Relaxed point defects in YCr2Al20 (Fd-3m)

Each is one defect in a periodic cell, named by the atoms that it adds and removes. Nearby atoms may have rearranged, and its site needn't be the most stable one. Unless it was free, the lattice is the bulk crystal's, which may come from another functional.

One Y vacancy (Al80Cr8Y3, net moment 12.3 μB), relaxed in r2SCAN:
91
Lattice="0 -7.1757 7.1757 0 -7.1757 -7.1757 14.3514 0 0" pbc="T T T"
Cr 7.17 -7.174 -7.174
Al 0.09 -7.094 -7.094
Al 4.64 -6.325 -6.325
Al 11.609 -8.009 -6.078
Al 8.97 -7.34 -5.382
Al 6.996 -5.382 -5.382
Al 10.944 -5.382 -5.382
Al 6.331 -8.009 -4.685
Al 9.93 -9.666 -4.428
Al 0.853 -8.235 -4.434
Al 13.299 -6.325 -4.439
Al 4.64 -4.439 -4.439
Al 12.564 -8.966 -3.755
Al 3.498 -7.094 -3.67
Al 0.09 -3.67 -3.67
Cr 0.002 -10.759 -3.584
Al 7.163 -10.762 -3.586
Cr 10.769 -7.174 -3.59
Cr 7.17 -3.59 -3.59
Al 8.97 -5.382 -3.424
Al 2.485 -9.927 -2.752
Al 6.331 -6.078 -2.754
Al 11.609 -4.685 -2.754
Al 8.267 -8.014 -2.749
Al 9.672 -2.749 -2.749
Al 9.93 -11.604 -2.49
Al 0.853 -6.33 -2.529
Al 2.735 -4.434 -2.529
Al 12.564 -10.931 -1.79
Al 0.165 -8.97 -1.794
Y 5.338 -8.97 -1.794
Al 10.598 -8.97 -1.794
Al 12.564 -7.008 -1.798
Al 5.375 -3.755 -1.798
Al 3.423 -1.794 -1.794
Al 7.341 -1.794 -1.794
Y 12.601 -1.794 -1.794
Al 0.853 -11.609 -1.059
Al 9.93 -6.335 -1.098
Al 8.009 -4.428 -1.098
Al 11.609 -13.254 -0.833
Al 6.331 -11.861 -0.833
Al 8.267 -9.925 -0.839
Al 2.485 -8.012 -0.836
Al 4.417 -6.076 -0.84
Al 13.522 -4.688 -0.84
Al 1.103 -2.752 -0.836
Al 9.672 -0.839 -0.839
Al 8.97 -12.557 -0.164
Al 1.794 -5.382 -0.178
Cr 10.769 -10.766 0.002
Cr 0.002 -7.18 -0.004
Al 7.163 -7.177 -0.001
Cr 3.586 -3.584 -0.004
Al 10.776 -3.586 -0.001
Al 3.498 -10.846 0.082
Al 12.564 -8.974 0.167
Al 5.375 -1.79 0.167
Al 0.853 -9.704 0.846
Al 9.93 -8.273 0.84
Al 11.862 -6.339 0.837
Al 6.077 -4.425 0.837
Al 8.009 -2.49 0.84
Al 2.735 -1.059 0.846
Al 13.299 -11.615 0.851
Al 6.331 -9.93 1.097
Al 4.417 -8.015 1.1
Al 13.522 -2.748 1.1
Al 8.97 -10.6 1.794
Al 1.794 -7.353 1.794
Al 3.746 -5.382 1.794
Y 8.97 -5.382 1.794
Al 14.194 -5.382 1.794
Al 1.794 -3.41 1.794
Al 11.609 -9.93 2.49
Al 13.522 -8.015 2.488
Al 4.417 -2.748 2.488
Al 2.735 -9.704 2.742
Al 8.009 -8.273 2.747
Al 6.077 -6.339 2.751
Al 11.862 -4.425 2.751
Al 5.375 -8.974 3.42
Cr 3.586 -7.18 3.592
Al 10.776 -7.177 3.589
Al 1.794 -5.382 3.766
Al 1.103 -8.012 4.424
Al 13.522 -6.076 4.427
Al 4.417 -4.688 4.427
Al 8.009 -6.335 4.686
Al 5.375 -7.008 5.386
Al 2.735 -6.33 6.117

One Cr vacancy (Al80Cr7Y4, net moment 10 μB), relaxed in r2SCAN:
91
Lattice="0 -7.1757 7.1757 0 -7.1757 -7.1757 14.3514 0 0" pbc="T T T"
Al 4.677 -6.328 -6.328
Al 11.595 -8.021 -6.08
Al 8.91 -7.355 -5.442
Y 1.802 -5.388 -5.388
Al 7 -5.433 -5.433
Al 10.905 -5.405 -5.405
Al 6.335 -8.013 -4.676
Al 9.929 -9.663 -4.425
Al 0.836 -8.272 -4.423
Al 13.249 -6.333 -4.423
Al 4.692 -4.416 -4.416
Al 12.559 -8.968 -3.755
Al 3.568 -7.178 -3.573
Cr 10.755 -7.187 -3.604
Al 0 -3.588 -3.588
Cr 7.176 -3.588 -3.588
Al 8.949 -5.403 -3.447
Al 2.486 -9.928 -2.752
Al 8.268 -8.021 -2.757
Al 6.326 -6.069 -2.757
Al 11.597 -4.697 -2.769
Al 9.659 -2.76 -2.76
Al 9.929 -11.601 -2.487
Al 0.845 -6.334 -2.494
Al 2.755 -4.406 -2.479
Al 12.559 -10.93 -1.792
Al 0.159 -8.968 -1.792
Y 5.382 -8.978 -1.803
Al 10.597 -8.974 -1.798
Al 12.555 -7.015 -1.801
Al 5.402 -3.729 -1.773
Al 3.447 -1.771 -1.771
Y 12.549 -1.788 -1.788
Al 7.352 -1.743 -1.743
Al 0.836 -11.599 -1.096
Al 9.925 -6.345 -1.107
Al 8.026 -4.418 -1.107
Al 11.595 -13.256 -0.845
Al 6.335 -11.852 -0.838
Al 8.268 -9.933 -0.845
Al 2.5 -8.013 -0.838
Al 4.426 -6.068 -0.831
Al 13.507 -4.681 -0.842
Al 1.102 -2.752 -0.843
Al 9.674 -0.848 -0.848
Al 8.91 -12.618 -0.179
Al 1.796 -5.375 -0.16
Cr 10.755 -10.78 -0.011
Al 3.568 -10.749 -0.002
Cr 0 -7.176 0
Al 7.176 -7.176 0
Cr 3.597 -3.571 0.011
Al 10.784 -3.602 0.002
Al 0 0 0
Al 12.555 -8.977 0.16
Al 5.441 -1.734 0.179
Al 13.249 -11.599 0.843
Al 0.845 -9.67 0.842
Al 9.925 -8.283 0.831
Al 11.851 -6.338 0.838
Al 6.083 -4.419 0.845
Al 8.017 -2.499 0.838
Al 2.756 -1.096 0.845
Al 6.326 -9.933 1.107
Al 4.426 -8.006 1.107
Al 13.515 -2.753 1.096
Al 8.949 -10.622 1.773
Al 1.796 -7.336 1.801
Al 3.754 -5.378 1.798
Y 8.969 -5.373 1.803
Al 14.193 -5.384 1.792
Al 1.792 -3.421 1.792
Al 11.597 -9.945 2.479
Al 13.507 -8.018 2.494
Al 4.423 -2.751 2.487
Al 2.755 -9.655 2.769
Al 8.026 -8.282 2.757
Al 6.083 -6.331 2.757
Al 11.865 -4.423 2.752
Al 5.402 -8.948 3.447
Cr 3.597 -7.165 3.604
Al 10.784 -7.173 3.573
Cr 0 -3.588 3.588
Al 7.176 -3.588 3.588
Al 1.792 -5.384 3.755
Al 1.102 -8.019 4.423
Al 13.515 -6.079 4.423
Al 4.423 -4.689 4.425
Al 8.017 -6.338 4.676
Al 5.441 -6.997 5.442
Al 2.756 -6.331 6.08

One Al vacancy (Al79Cr8Y4, net moment 12.4 μB), relaxed in r2SCAN:
91
Lattice="0 -7.1757 7.1757 0 -7.1757 -7.1757 14.3514 0 0" pbc="T T T"
Al 4.689 -6.336 -6.336
Al 11.605 -8.01 -6.082
Al 8.974 -7.34 -5.386
Y 1.809 -5.37 -5.37
Al 7.017 -5.382 -5.382
Al 10.934 -5.39 -5.39
Al 6.34 -8.012 -4.685
Al 9.935 -9.665 -4.43
Al 0.838 -8.27 -4.423
Al 13.26 -6.337 -4.428
Al 4.687 -4.424 -4.424
Al 12.568 -8.961 -3.758
Al 3.6 -7.177 -3.593
Cr 10.759 -7.179 -3.582
Al 0 -3.588 -3.588
Cr 7.176 -3.588 -3.588
Al 8.973 -5.381 -3.428
Al 2.489 -9.928 -2.752
Al 8.276 -8.013 -2.752
Al 6.339 -6.076 -2.752
Al 11.606 -4.691 -2.761
Al 9.664 -2.752 -2.752
Al 9.935 -11.605 -2.489
Al 0.843 -6.34 -2.486
Al 2.746 -4.415 -2.484
Al 12.568 -10.933 -1.786
Al 0.166 -8.97 -1.794
Y 5.384 -8.967 -1.792
Al 10.605 -8.972 -1.796
Al 12.561 -7.012 -1.797
Al 5.378 -3.748 -1.795
Al 3.417 -1.786 -1.786
Al 7.334 -1.794 -1.794
Y 12.542 -1.806 -1.806
Al 0.838 -11.599 -1.095
Al 9.927 -6.341 -1.099
Al 8.012 -4.424 -1.1
Al 11.605 -13.258 -0.834
Al 6.34 -11.861 -0.836
Al 8.276 -9.927 -0.838
Al 2.498 -8.015 -0.839
Al 4.425 -6.076 -0.835
Al 13.508 -4.69 -0.836
Al 1.091 -2.748 -0.839
Al 9.662 -0.84 -0.84
Al 8.974 -12.561 -0.164
Al 1.79 -5.378 -0.164
Al 3.6 -10.769 -0.002
Cr 10.759 -10.758 -0.003
Cr 0 -7.176 0
Al 7.176 -7.176 0
Cr 3.593 -3.593 0.003
Al 10.751 -3.582 0.002
Cr 7.176 0 0
Al 12.561 -8.973 0.164
Al 5.377 -1.79 0.164
Al 13.26 -11.603 0.839
Al 0.843 -9.662 0.836
Al 9.927 -8.275 0.835
Al 11.854 -6.337 0.839
Al 6.076 -4.424 0.838
Al 8.011 -2.491 0.836
Al 2.746 -1.093 0.834
Al 6.339 -9.927 1.1
Al 4.425 -8.011 1.099
Al 13.513 -2.753 1.095
Al 8.973 -10.603 1.795
Al 1.79 -7.34 1.797
Al 3.746 -5.38 1.796
Y 8.968 -5.384 1.792
Al 14.186 -5.381 1.794
Al 1.783 -3.418 1.786
Al 11.606 -9.936 2.484
Al 13.508 -8.011 2.486
Al 4.416 -2.746 2.489
Al 2.746 -9.66 2.761
Al 8.012 -8.275 2.752
Al 6.076 -6.338 2.752
Al 11.863 -4.424 2.752
Al 5.378 -8.971 3.428
Cr 3.593 -7.172 3.582
Al 10.751 -7.174 3.593
Cr 0 -3.588 3.588
Al 7.176 -3.588 3.588
Al 1.783 -5.39 3.758
Al 1.091 -8.015 4.428
Al 13.513 -6.081 4.423
Al 4.416 -4.687 4.43
Al 8.011 -6.339 4.685
Al 5.377 -7.012 5.386
Al 2.746 -6.341 6.082
